Relaxed point defects in SiTe3O12Na2FH (Cm)

Each is one defect in a periodic cell, named by the atoms that it adds and removes. Nearby atoms may have rearranged, and its site needn't be the most stable one. Unless it was free, the lattice is the bulk crystal's, which may come from another functional.

O in place of one Te atom (F4H4Na8O49Si4Te11, charge -1, atomic moments summing to 0.8 μB), loosely relaxed in r2SCAN:
80
Lattice="3.778 -7.1445 -5.7963 -3.778 -7.1445 5.7963 -11.6994 0 0.0907" pbc="T T T"
O -4.512 -7.209 -5.277
O -8.317 -7.193 -3.975
O 0.948 -8.474 -3.917
O 1.024 -5.714 -3.895
O -4.587 -4.911 -3.929
Te 1.891 -7.133 -2.909
Na -6.682 -5.445 -2.849
Na -0.935 -5.219 -2.769
Na -0.899 -9.103 -2.725
Na -6.815 -8.844 -2.726
F 0.269 -10.66 -1.902
O -3.089 -9.332 -1.91
O -8.926 -8.524 -1.872
F -5.599 -7.151 -1.903
O -8.88 -5.746 -1.869
F 0.211 -3.547 -1.883
O 0.367 -7.089 -1.804
O -2.993 -4.865 -1.849
O -5.488 -3.563 -1.781
O -5.471 -10.783 -1.705
H -4.805 -7.135 -1.288
H -10.709 -3.608 -1.173
H -10.366 -10.633 -0.984
O -3.608 -7.116 -0.478
O -7.063 -9.506 -0.375
O -1.184 -8.382 -0.438
O -7.04 -4.86 -0.355
O -9.489 -3.637 -0.379
O -1.259 -1.299 -0.421
O -1.161 -13.028 -0.336
O -9.528 -10.657 -0.338
O -1.173 -5.824 -0.345
O -7.065 -2.304 -0.32
O -9.267 -13.224 -0.001
Te -2.909 -12.459 0.029
O -7.05 -11.856 -0.027
Te -8.848 -8.978 0.028
Te -2.906 -8.913 -0.024
Si -0.007 -7.11 -0.006
Te -2.932 -5.312 0.008
Si -5.878 -3.585 0.017
Te -8.847 -1.855 0.025
Te -2.991 -1.81 0.038
Si -0.076 -0.124 -0.033
Si -5.802 -10.614 0.135
Te -8.758 -5.446 0.053
O -4.687 -9.314 0.343
O -4.712 -4.858 0.341
O -2.24 -10.688 0.366
O -8.071 -7.197 0.365
O -10.545 -5.815 0.43
O -2.283 -3.546 0.447
O -4.755 -2.267 0.42
O -10.633 -1.424 0.405
O -10.476 -13.196 0.548
O -4.676 -11.954 0.467
O -10.556 -8.353 0.459
O -12.092 -7.167 1.824
O -2.898 -5.834 1.835
O -6.246 -3.615 1.807
O -6.092 -10.491 1.902
O -8.614 -9.265 1.921
O -2.79 -8.52 1.865
O -8.638 -5.017 1.941
O -8.711 -2.293 1.916
Te -7.707 -10.658 2.897
Te -1.897 -7.126 2.872
Te -7.751 -3.616 2.929
Na -4.736 -8.983 3.038
Na -10.573 -8.769 3.027
Na -4.624 -5.147 3.133
Na -10.61 -5.417 3.226
O -12.758 -5.701 3.804
O -6.933 -9.236 3.944
O -12.726 -8.564 3.941
O -6.838 -5.002 3.926
O -3.418 -7.16 4.023
F -9.444 -7.105 4.055
H -8.642 -7.108 4.657
O -7.446 -7.112 5.472

O in place of one Te atom (F4H4Na8O49Si4Te11, charge -3, atomic moments summing to 0.8 μB), loosely relaxed in r2SCAN:
80
Lattice="3.778 -7.1445 -5.7963 -3.778 -7.1445 5.7963 -11.6994 0 0.0907" pbc="T T T"
O -4.644 -7.205 -5.046
O -8.335 -7.219 -3.962
O 0.948 -8.481 -3.923
O 1.038 -5.723 -3.89
O -4.816 -4.885 -3.807
Te 1.887 -7.149 -2.909
Na -6.706 -5.496 -2.874
Na -0.912 -9.089 -2.751
Na -0.955 -5.205 -2.818
Na -6.824 -8.886 -2.723
F 0.291 -10.622 -1.884
O -3.062 -9.344 -1.893
O -8.917 -8.529 -1.865
O -8.892 -5.753 -1.864
O -2.976 -4.87 -1.853
F 0.216 -3.561 -1.885
F -5.664 -7.202 -1.845
O 0.356 -7.081 -1.813
O -5.411 -10.747 -1.722
O -5.513 -3.389 -1.707
H -4.836 -7.17 -1.275
H -10.692 -3.599 -1.177
H -10.372 -10.639 -1
O -1.188 -8.383 -0.478
O -3.619 -7.131 -0.523
O -7.049 -9.51 -0.372
O -7.059 -4.814 -0.37
O -9.473 -3.621 -0.414
O -1.262 -1.262 -0.436
O -1.142 -13.003 -0.333
O -9.51 -10.661 -0.337
O -1.184 -5.838 -0.314
O -6.816 -12.023 -0.163
O -7.062 -2.245 -0.241
O -9.261 -13.431 -0.033
Te -2.885 -12.461 0.038
Te -8.815 -8.993 0.037
Te -2.901 -8.905 0.013
Si -0.012 -7.127 0.007
Te -2.954 -5.318 -0.015
Si -5.881 -3.534 0
Te -8.855 -1.824 0.05
Te -2.982 -1.812 0.018
Si -0.031 -0.098 -0.029
Si -5.836 -10.663 0.129
Te -8.761 -5.432 0.054
O -8.066 -7.183 0.347
O -4.733 -4.831 0.265
O -2.214 -10.687 0.371
O -4.681 -9.351 0.376
O -10.528 -8.342 0.411
O -10.555 -5.803 0.417
O -10.671 -1.479 0.375
O -4.628 -11.954 0.492
O -2.289 -3.553 0.46
O -4.738 -2.243 0.485
O -10.502 -13.232 0.595
O -12.083 -7.279 1.79
O -3.041 -5.9 1.772
O -6.217 -3.626 1.814
O -6.153 -10.542 1.882
O -8.602 -9.217 1.927
O -2.753 -8.497 1.881
O -8.622 -5.027 1.941
O -8.721 -2.327 1.92
Te -7.793 -10.712 2.879
Te -7.727 -3.613 2.925
Na -4.73 -8.984 3.016
Na -10.578 -8.754 3.011
Te -13.55 -6.998 2.968
Na -4.589 -5.136 3.197
Na -10.605 -5.372 3.353
O -12.776 -5.48 3.552
O -6.925 -9.285 3.939
O -6.819 -5.012 3.928
O -12.662 -8.441 3.993
F -9.398 -7.127 4.013
O -3.401 -7.146 4.013
H -8.608 -7.119 4.63
O -7.433 -7.111 5.461

O in place of one Te atom (F4H4Na8O49Si4Te11, charge +3, atomic moments summing to 0.8 μB), loosely relaxed in r2SCAN:
80
Lattice="3.778 -7.1445 -5.7963 -3.778 -7.1445 5.7963 -11.6994 0 0.0907" pbc="T T T"
O -4.545 -7.121 -5.298
O -7.27 -6.492 -4.659
O 1.342 -5.468 -3.89
O -4.903 -9.359 -3.846
O -4.76 -4.949 -3.791
O 1.072 -8.704 -3.678
O -0.717 -7.296 -3.218
O 0.544 -7.393 -3.119
Na -0.882 -5.012 -2.861
Te -4.017 -10.73 -2.82
Na -0.999 -9.504 -2.812
Te -3.934 -3.557 -2.781
Na -6.758 -8.849 -2.714
Na -6.711 -5.387 -2.673
F 0.261 -10.948 -1.876
O -3.057 -9.338 -1.895
O -8.642 -7.813 -1.78
F -5.616 -7.143 -1.848
O -8.631 -6.501 -1.796
O -2.981 -4.92 -1.827
F 0.168 -3.417 -1.848
O -5.501 -10.661 -1.677
O -5.464 -3.595 -1.668
H -10.661 -10.755 -1.222
H -4.848 -7.154 -1.231
H -10.752 -3.561 -1.171
O -1.258 -13.194 -0.546
O -9.341 -10.589 -0.447
O -1.104 -8.358 -0.426
O -3.591 -7.15 -0.385
O -7.054 -4.946 -0.37
O -9.437 -3.685 -0.444
O -6.961 -11.963 -0.261
O -7.001 -9.315 -0.303
O -1.14 -5.889 -0.3
O -7.065 -2.335 -0.268
O -1.238 -1.387 -0.104
Te -2.883 -12.471 0.035
Te -2.863 -8.935 -0.012
O -10.571 -5.909 0.025
Te -8.7 -12.424 0.121
Si -5.796 -10.662 0.102
Te -2.912 -5.357 0.051
Si -5.881 -3.637 0.083
Te -3.02 -1.858 0.133
Te -8.818 -1.819 0.078
Te -8.725 -8.85 0.212
O -10.548 -8.425 0.177
Te -8.774 -5.417 0.166
O -2.112 -10.702 0.274
Si -11.746 -7.143 0.296
O -10.648 -1.528 0.321
O -4.627 -9.385 0.445
O -4.7 -4.927 0.441
O -10.65 -12.38 0.536
O -4.632 -11.938 0.484
O -2.281 -3.594 0.513
O -4.771 -2.334 0.536
O -8.163 -7.117 0.819
O -6.32 -3.748 1.824
O -6.223 -10.572 1.862
O -2.639 -8.541 1.866
O -2.746 -5.813 1.924
O -8.742 -9.382 2.021
O -11.913 -7.121 1.969
O -8.843 -4.892 1.978
Na -4.762 -8.993 2.867
Na -4.823 -5.406 2.931
Te -13.523 -7.157 3.001
Na -10.513 -8.843 3.292
Na -10.553 -5.46 3.299
O -6.965 -5.047 3.937
O -6.893 -9.256 4.017
O -12.658 -8.548 3.98
O -3.383 -7.201 3.984
O -12.728 -5.732 4.029
F -9.406 -7.142 4.16
H -8.7 -7.139 4.845
Si -3.892 -7.352 5.569
O -7.459 -7.163 5.728

Na in place of one F atom (F3H4Na9O48Si4Te12, charge +2), loosely relaxed in r2SCAN:
80
Lattice="3.778 -7.1445 -5.7963 -3.778 -7.1445 5.7963 -11.6994 0 0.0907" pbc="T T T"
O -4.329 -7.144 -5.314
O 0.983 -8.52 -3.909
O -8.293 -7.145 -3.929
O 0.984 -5.77 -3.909
O -4.838 -9.264 -3.827
O -4.838 -5.025 -3.828
Na -7.088 -9.17 -3.037
Na -3.88 -7.145 -2.971
Na -7.089 -5.119 -3.036
Te 1.876 -7.146 -2.91
Na -0.883 -9.131 -2.764
Na -0.883 -5.159 -2.767
F 0.229 -10.775 -1.868
O -3.083 -9.293 -1.887
O -3.083 -5 -1.89
F 0.229 -3.514 -1.87
O -5.49 -10.727 -1.761
O -8.95 -8.563 -1.846
O 0.358 -7.145 -1.788
O -8.951 -5.73 -1.843
O -5.491 -3.564 -1.761
H -10.716 -10.748 -1.141
H -10.716 -3.541 -1.143
O -1.193 -13.026 -0.384
O -7.032 -9.437 -0.369
O -1.211 -8.406 -0.406
O -3.683 -7.145 -0.422
O -1.212 -5.886 -0.409
O -7.031 -4.854 -0.37
O -1.192 -1.264 -0.383
O -7.029 -12.004 -0.323
O -9.49 -10.719 -0.299
O -9.49 -3.57 -0.3
O -7.03 -2.286 -0.322
H -4.606 -7.147 -0.098
Te -8.782 -12.513 0.047
Te -2.936 -12.513 0.016
Si -5.87 -10.714 0.027
Te -2.883 -9.054 0.044
Si 0.005 -7.144 -0.01
Te -2.882 -5.235 0.042
Si -5.87 -3.575 0.026
Te -8.781 -1.776 0.046
Te -2.937 -1.777 0.017
Te -8.772 -8.904 0.051
Te -8.773 -5.385 0.051
O -10.55 -12.987 0.448
O -4.678 -11.969 0.418
O -2.188 -10.766 0.405
O -4.697 -9.384 0.372
O -10.545 -8.439 0.445
O -8.073 -7.144 0.408
O -10.548 -5.845 0.447
O -4.695 -4.902 0.37
O -2.187 -3.523 0.405
O -4.68 -2.317 0.419
O -10.548 -1.299 0.444
O -6.229 -10.7 1.811
O -12.083 -7.143 1.848
O -6.229 -3.589 1.811
O -8.651 -9.346 1.922
O -2.811 -8.516 1.877
O -2.81 -5.772 1.877
O -8.652 -4.941 1.921
Te -7.747 -10.7 2.924
Te -1.891 -7.145 2.88
Te -7.747 -3.59 2.925
Na -4.738 -9.009 3.046
Na -10.576 -8.783 3.033
Na -10.576 -5.508 3.034
Na -4.737 -5.28 3.045
O -6.853 -9.327 3.927
F -9.427 -7.146 3.939
O -6.853 -4.967 3.924
O -12.694 -8.544 3.954
O -3.404 -7.145 3.998
O -12.695 -5.748 3.957
H -8.672 -7.146 4.571
O -7.454 -7.146 5.428
Si -3.795 -7.144 5.788

Na in place of one F atom (F3H4Na9O48Si4Te12, charge -1, atomic moments summing to 0.9 μB), loosely relaxed in r2SCAN:
80
Lattice="3.778 -7.1445 -5.7963 -3.778 -7.1445 5.7963 -11.6994 0 0.0907" pbc="T T T"
O -4.3 -7.154 -5.291
O -4.846 -9.319 -3.861
O 1.031 -8.539 -3.901
O -8.263 -7.146 -3.936
O 1.047 -5.732 -3.897
O -4.832 -4.986 -3.857
Na -3.891 -7.143 -2.985
Te -3.938 -10.712 -2.853
Te -3.94 -3.578 -2.852
Te -9.771 -7.142 -2.823
Na -0.838 -9.103 -2.683
Na -6.743 -8.78 -2.664
Na -6.729 -5.527 -2.656
Na -0.835 -5.171 -2.698
O -3.056 -9.274 -1.974
O -3.047 -5.003 -1.962
F 0.286 -3.505 -1.873
F 0.266 -10.771 -1.849
O -8.895 -8.552 -1.835
O 0.421 -7.131 -1.806
O -8.887 -5.744 -1.826
O -5.449 -10.728 -1.725
O -5.548 -7.163 -1.704
O -5.45 -3.578 -1.722
H -10.663 -10.752 -1.125
H -10.654 -3.547 -1.138
H -5.903 -7.158 -0.813
O -1.159 -12.993 -0.367
O -1.083 -8.42 -0.381
O -1.055 -5.83 -0.358
O -1.167 -1.277 -0.378
O -7.005 -12.013 -0.307
O -9.467 -10.725 -0.321
O -7.035 -9.474 -0.336
O -7.019 -4.838 -0.322
O -9.471 -3.586 -0.31
O -7.019 -2.297 -0.32
Te -2.895 -12.44 0.027
Te -2.963 -8.82 0.014
Te -2.937 -5.447 0.029
Te -2.905 -1.828 0.022
Te -8.76 -12.52 0.066
Si -5.833 -10.723 0.07
Te -8.75 -8.907 0.065
Si -11.685 -7.142 0.099
Te -8.738 -5.399 0.073
Si -5.829 -3.568 0.071
Te -8.77 -1.783 0.062
O -2.258 -10.647 0.313
O -2.254 -3.616 0.316
O -4.682 -12.041 0.424
O -8.02 -7.156 0.447
O -4.692 -2.234 0.411
O -10.52 -12.996 0.464
O -4.715 -9.479 0.494
O -10.502 -8.443 0.455
O -10.48 -5.879 0.493
O -4.698 -4.799 0.504
O -10.529 -1.301 0.457
O -6.219 -10.717 1.82
O -6.216 -3.56 1.82
O -8.639 -9.365 1.938
O -12.023 -7.158 1.898
O -8.615 -4.942 1.943
O -2.74 -8.544 1.989
O -2.705 -5.702 2.009
Na -4.714 -9.034 3.008
Te -13.565 -7.143 2.994
Na -4.705 -5.24 3.004
Na -10.542 -8.809 3.09
Na -10.524 -5.502 3.075
O -6.847 -9.297 3.91
O -6.834 -4.983 3.912
O -12.657 -8.54 3.991
F -9.326 -7.154 3.986
O -12.625 -5.78 4
O -3.375 -7.135 4.052
H -8.539 -7.143 4.624
O -7.375 -7.136 5.441
Si -15.468 -7.142 5.883

Na in place of one O atom (F4H4Na9O47Si4Te12, charge +1), loosely relaxed in r2SCAN:
80
Lattice="3.778 -7.1445 -5.7963 -3.778 -7.1445 5.7963 -11.6994 0 0.0907" pbc="T T T"
O -4.128 -7.27 -5.392
O -8.265 -7.097 -4.007
O 1.071 -8.54 -3.939
O 0.996 -5.775 -3.904
O -4.877 -9.393 -3.849
O -4.909 -4.973 -3.786
Na -0.973 -9.021 -2.873
Te -3.984 -3.628 -2.855
Te -9.78 -7.14 -2.827
Na -0.97 -5.308 -2.784
Na -6.775 -8.91 -2.72
Na -6.691 -5.535 -2.469
F 0.366 -10.691 -2.012
O -3.095 -9.348 -1.858
O -8.84 -8.491 -1.868
O -3.068 -5.015 -1.85
F 0.217 -3.605 -1.907
F -5.589 -7.274 -1.841
O 0.385 -7.181 -1.811
O -8.914 -5.723 -1.837
O -5.477 -10.784 -1.723
O -5.466 -3.605 -1.683
H -10.371 -10.656 -1.411
H -4.832 -7.228 -1.205
H -10.731 -3.6 -1.179
O -9.487 -10.639 -0.453
O -1.191 -1.393 -0.463
O -1.185 -8.514 -0.379
O -3.649 -7.179 -0.352
O -1.189 -5.942 -0.385
O -7.034 -2.409 -0.354
O -1.081 -12.991 -0.315
O -7.078 -12.026 -0.288
O -7.005 -9.466 -0.324
O -7.02 -4.922 -0.269
O -9.531 -3.576 -0.263
Si -0.14 -0.185 -0.062
Te -2.924 -12.519 0.023
Te -2.967 -8.965 0.033
Te -8.743 -8.923 0.046
Si -0.001 -7.181 -0.016
Te -2.916 -5.375 0.028
Te -2.948 -1.88 0.015
Te -8.792 -12.66 0.067
Si -5.889 -10.787 0.063
Te -8.783 -5.401 0.091
Si -5.855 -3.62 0.072
Te -8.73 -1.797 0.078
Na -11.741 -10.512 0.269
O -4.696 -12.078 0.4
O -2.244 -10.747 0.418
O -4.7 -9.487 0.449
O -10.547 -8.48 0.387
O -2.221 -3.612 0.398
O -8.097 -7.168 0.451
O -10.55 -5.88 0.456
O -4.673 -4.884 0.455
O -4.707 -2.286 0.46
O -10.45 -1.081 0.512
O -6.228 -10.772 1.837
O -12.056 -7.291 1.818
O -6.217 -3.585 1.848
O -8.678 -9.401 1.92
O -2.825 -8.534 1.92
O -2.764 -5.814 1.887
O -8.619 -5.005 1.964
Na -4.801 -9.145 2.901
Na -4.696 -5.228 2.931
Te -13.536 -7.179 2.972
Te -7.741 -3.611 2.951
Na -10.528 -5.47 3.077
Na -10.504 -8.792 3.191
O -12.566 -5.832 3.843
O -6.89 -9.348 3.92
O -6.791 -5.003 3.933
O -12.737 -8.635 3.968
F -9.332 -7.124 3.951
O -3.315 -7.023 4.11
H -8.568 -7.142 4.566
O -7.325 -7.184 5.404

Na in place of one O atom (F4H4Na9O47Si4Te12, charge +3), loosely relaxed in r2SCAN:
80
Lattice="3.778 -7.1445 -5.7963 -3.778 -7.1445 5.7963 -11.6994 0 0.0907" pbc="T T T"
O -4.186 -7.152 -5.395
O -8.292 -7.183 -3.963
O -4.836 -9.319 -3.855
O 1.027 -8.569 -3.926
O 1.006 -5.803 -3.893
O -4.965 -5.053 -3.921
Na -0.983 -9.002 -2.877
Te -9.807 -7.181 -2.802
Na -0.975 -5.328 -2.804
Te -3.977 -3.633 -2.846
Na -6.784 -8.886 -2.722
Na -6.729 -5.568 -2.483
F 0.335 -10.765 -2.025
O -3.116 -5.062 -1.894
F 0.182 -3.612 -1.934
O -3.035 -9.322 -1.849
O -8.909 -8.6 -1.823
F -5.612 -7.267 -1.796
O 0.377 -7.208 -1.773
O -8.919 -5.776 -1.808
O -5.507 -3.648 -1.756
O -5.402 -10.657 -1.723
H -10.463 -10.841 -1.553
H -4.856 -7.228 -1.17
H -10.783 -3.603 -1.203
O -6.825 -12.032 -0.47
O -1.193 -5.931 -0.389
O -1.187 -1.432 -0.439
O -1.036 -12.992 -0.266
O -9.473 -10.865 -0.322
O -7.031 -9.508 -0.33
O -1.146 -8.507 -0.298
O -3.633 -7.182 -0.326
O -7.049 -4.863 -0.293
O -9.559 -3.553 -0.256
O -7.03 -2.326 -0.344
Te -8.474 -12.52 0.016
Te -2.888 -12.514 0.036
Si -5.764 -10.715 0.039
Te -2.936 -8.962 0.042
Si -0.009 -7.168 0.007
Te -2.924 -5.379 0.024
Te -2.957 -1.884 0.015
Si -0.176 -0.206 -0.042
Te -8.724 -8.892 0.089
Te -8.789 -5.386 0.098
Si -5.861 -3.607 0.059
Te -8.754 -1.792 0.08
Na -11.728 -10.527 0.321
O -4.626 -12.009 0.429
O -2.22 -10.738 0.422
O -10.538 -8.53 0.449
O -4.689 -4.89 0.419
O -2.239 -3.624 0.384
O -4.727 -2.281 0.388
O -4.693 -9.428 0.482
O -8.074 -7.153 0.473
O -10.54 -5.901 0.493
O -10.405 -0.943 0.52
O -6.28 -10.844 1.788
O -6.19 -3.569 1.834
O -8.667 -9.417 1.937
O -2.805 -8.566 1.934
O -12.06 -7.18 1.902
O -2.764 -5.795 1.911
O -8.622 -4.948 1.963
Na -4.804 -9.13 2.909
Te -1.904 -7.193 2.897
Na -10.593 -5.489 2.928
Na -4.78 -5.319 2.852
Te -7.695 -3.576 2.947
Na -10.507 -8.778 3.185
O -6.878 -9.374 3.91
F -9.34 -7.086 3.922
O -6.775 -4.987 3.943
O -12.725 -8.58 3.992
O -12.729 -5.767 4.014
O -3.387 -7.076 4.086
H -8.569 -7.113 4.519
O -7.299 -7.176 5.389

Na in place of one O atom (F4H4Na9O47Si4Te12, charge -1), loosely relaxed in r2SCAN:
80
Lattice="3.778 -7.1445 -5.7963 -3.778 -7.1445 5.7963 -11.6994 0 0.0907" pbc="T T T"
Si 3.746 -7.152 -5.755
Na -2.207 -7.158 -5.516
O 0.948 -8.512 -3.884
O -8.353 -7.149 -3.887
O 0.943 -5.782 -3.877
O -4.865 -9.374 -3.779
O -4.874 -4.908 -3.759
Te 1.856 -7.148 -2.876
Na -6.849 -8.852 -2.76
Na -6.853 -5.438 -2.757
Na -0.859 -9.152 -2.627
Na -0.862 -5.14 -2.632
O -3.036 -9.331 -1.861
F -5.663 -7.144 -1.872
O -3.033 -4.948 -1.862
F 0.29 -10.807 -1.823
O -8.978 -8.581 -1.825
O 0.336 -7.15 -1.764
O -8.973 -5.721 -1.824
F 0.278 -3.48 -1.825
O -5.465 -10.781 -1.705
O -5.466 -3.503 -1.704
H -4.89 -7.14 -1.246
H -10.624 -10.804 -1.087
H -10.632 -3.492 -1.094
O -1.214 -13.008 -0.352
O -7.051 -9.472 -0.36
O -1.193 -8.423 -0.353
O -3.659 -7.139 -0.422
O -1.192 -5.868 -0.364
O -7.049 -4.815 -0.36
O -1.249 -1.228 -0.398
O -6.954 -12.028 -0.281
O -9.473 -10.76 -0.271
O -9.479 -3.542 -0.279
O -6.962 -2.249 -0.268
Si -5.867 -10.728 0.049
Te -2.947 -8.94 0.017
Si -0.02 -7.145 0.027
Te -2.939 -5.339 0.021
Te -2.933 -1.817 0.045
Te -8.798 -12.629 0.116
Te -2.924 -12.461 0.052
Te -8.781 -8.935 0.074
Te -8.782 -5.36 0.073
Si -5.873 -3.554 0.052
Te -8.824 -1.666 0.099
O -2.259 -10.702 0.435
O -4.709 -9.43 0.387
O -8.092 -7.146 0.381
O -4.7 -4.845 0.39
O -2.246 -3.569 0.417
O -10.677 -12.983 0.507
O -4.7 -12.048 0.465
O -10.552 -8.448 0.46
O -10.553 -5.847 0.463
O -4.708 -2.228 0.461
O -10.708 -1.35 0.508
O -6.212 -10.675 1.842
O -12.083 -7.144 1.843
O -6.205 -3.609 1.839
O -2.875 -8.475 1.861
O -2.837 -5.781 1.87
O -8.62 -9.292 1.955
O -8.615 -4.997 1.95
Te -1.903 -7.151 2.883
Te -7.74 -3.585 2.948
Te -7.742 -10.698 2.953
Na -10.632 -8.882 3.003
Na -10.629 -5.409 3.001
Na -4.736 -9.01 3.052
Na -4.722 -5.276 3.056
O -12.768 -8.623 3.84
O -6.864 -9.296 3.944
F -9.306 -7.144 3.867
O -12.744 -5.721 3.875
O -6.852 -4.984 3.948
O -3.419 -7.144 4.024
H -8.397 -7.141 4.348
O -7.461 -7.142 5.414

Na in place of one O atom (F4H4Na9O47Si4Te12, charge +2, atomic moments summing to 0.8 μB), loosely relaxed in r2SCAN:
80
Lattice="3.778 -7.1445 -5.7963 -3.778 -7.1445 5.7963 -11.6994 0 0.0907" pbc="T T T"
O -4.151 -7.229 -5.394
O -8.277 -7.139 -3.989
O -4.864 -9.37 -3.852
O 1.052 -8.556 -3.937
O 1.001 -5.788 -3.894
O -4.931 -5.003 -3.849
Na -0.971 -9.022 -2.871
Te -3.985 -3.631 -2.854
Te -9.793 -7.163 -2.818
Na -0.974 -5.319 -2.794
Na -6.782 -8.901 -2.722
Na -6.704 -5.552 -2.472
F 0.358 -10.725 -1.99
O -3.071 -9.34 -1.851
O -8.878 -8.55 -1.852
O -3.092 -5.037 -1.875
F 0.197 -3.605 -1.925
F -5.593 -7.276 -1.83
O 0.38 -7.196 -1.794
O -8.913 -5.756 -1.825
O -5.444 -10.745 -1.724
O -5.487 -3.625 -1.719
H -10.408 -10.739 -1.423
H -4.838 -7.229 -1.196
H -10.758 -3.605 -1.198
O -1.192 -1.401 -0.468
O -6.962 -12.035 -0.354
O -9.488 -10.737 -0.399
O -1.19 -5.937 -0.39
O -1.061 -12.987 -0.287
O -7.022 -9.49 -0.335
O -1.171 -8.51 -0.34
O -3.641 -7.178 -0.346
O -7.034 -4.896 -0.283
O -9.544 -3.572 -0.268
O -7.031 -2.369 -0.349
Te -8.645 -12.594 0.034
Te -2.908 -12.519 0.035
Te -2.956 -8.958 0.04
Si -0.003 -7.176 -0.007
Te -2.919 -5.374 0.022
Te -2.954 -1.878 0.01
Si -0.157 -0.194 -0.049
Si -5.831 -10.751 0.054
Te -8.741 -8.92 0.061
Te -8.782 -5.402 0.093
Si -5.858 -3.615 0.066
Te -8.742 -1.806 0.079
Na -11.75 -10.511 0.308
O -4.665 -12.043 0.418
O -2.243 -10.739 0.429
O -10.547 -8.508 0.409
O -4.68 -4.886 0.436
O -2.226 -3.614 0.379
O -4.716 -2.287 0.426
O -4.703 -9.456 0.453
O -8.088 -7.172 0.454
O -10.543 -5.893 0.471
O -10.432 -1.032 0.521
O -6.249 -10.789 1.819
O -6.203 -3.58 1.842
O -8.681 -9.414 1.923
O -2.829 -8.536 1.931
O -12.054 -7.243 1.854
O -2.764 -5.8 1.893
O -8.612 -4.989 1.961
Na -4.817 -9.141 2.892
Na -4.719 -5.253 2.916
Te -7.721 -3.6 2.946
Te -13.563 -7.176 2.973
Na -10.539 -5.468 3.017
Na -10.507 -8.781 3.19
O -6.895 -9.354 3.912
F -9.337 -7.106 3.944
O -12.61 -5.788 3.887
O -6.78 -4.992 3.943
O -12.736 -8.603 3.98
O -3.32 -7.01 4.122
H -8.569 -7.129 4.551
O -7.319 -7.178 5.399

Na in place of one Te atom (F4H4Na9O48Si4Te11, charge -5), loosely relaxed in r2SCAN:
80
Lattice="3.778 -7.1445 -5.7963 -3.778 -7.1445 5.7963 -11.6994 0 0.0907" pbc="T T T"
Si 3.705 -7.144 -5.762
O -4.235 -7.143 -5.521
O -8.19 -7.141 -4.088
O 0.79 -8.61 -4.028
O 0.782 -5.678 -4.029
O -4.788 -9.195 -3.898
O -4.792 -5.092 -3.898
Te -3.949 -10.614 -2.879
Na -6.967 -8.685 -2.941
Na 1.879 -7.141 -2.906
Na -6.969 -5.603 -2.934
Te -3.949 -3.675 -2.882
Na -0.725 -8.884 -2.5
Na -0.728 -5.407 -2.497
O -3.094 -9.201 -1.86
O -3.097 -5.089 -1.861
F 0.291 -10.73 -1.789
O -5.513 -10.475 -1.804
F -5.652 -7.146 -1.817
O -5.508 -3.811 -1.8
F 0.292 -3.561 -1.789
O -8.836 -8.722 -1.736
O -8.842 -5.556 -1.735
O 0.322 -7.147 -1.532
H -4.889 -7.146 -1.173
H -10.611 -10.724 -1.056
H -10.613 -3.566 -1.054
O -1.22 -13.005 -0.494
O -7.086 -11.907 -0.483
O -7.086 -2.382 -0.484
O -1.216 -1.285 -0.496
O -3.717 -7.145 -0.288
O -9.515 -10.747 -0.215
O -1.221 -8.436 -0.241
O -1.222 -5.856 -0.245
O -9.52 -3.539 -0.206
O -6.959 -9.406 -0.067
O -6.959 -4.881 -0.073
Te -8.771 -12.521 0.006
Te -2.964 -12.499 0.017
O -4.785 -12.02 0.044
Si -5.868 -10.708 0.016
Te -8.764 -8.886 0.048
Te -8.765 -5.399 0.05
Si -5.867 -3.579 0.017
Te -8.77 -1.767 0.006
Te -2.961 -1.788 0.018
Te -2.945 -8.96 0.06
Si -11.65 -7.144 0.13
Te -2.944 -5.331 0.06
O -4.785 -2.265 0.054
O -10.512 -12.982 0.35
O -2.255 -10.702 0.312
O -2.253 -3.587 0.307
O -10.507 -1.297 0.355
O -4.675 -9.48 0.514
O -4.673 -4.806 0.516
O -10.516 -8.456 0.646
O -8.095 -7.143 0.594
O -10.519 -5.832 0.648
O -6.182 -10.941 1.822
O -6.186 -3.349 1.819
O -2.838 -8.526 1.936
O -12.086 -7.145 1.904
O -2.835 -5.761 1.937
O -8.64 -9.446 1.954
O -8.635 -4.845 1.955
Te -1.916 -7.146 2.891
Na -10.559 -8.833 3.009
Na -10.558 -5.453 3.01
Na -4.708 -9.139 3.06
Na -4.706 -5.153 3.061
O -6.815 -9.431 3.874
O -12.708 -8.574 3.898
F -9.408 -7.144 3.873
O -12.706 -5.72 3.9
O -6.811 -4.859 3.872
O -3.423 -7.145 3.996
H -8.545 -7.144 4.482
O -7.421 -7.144 5.172
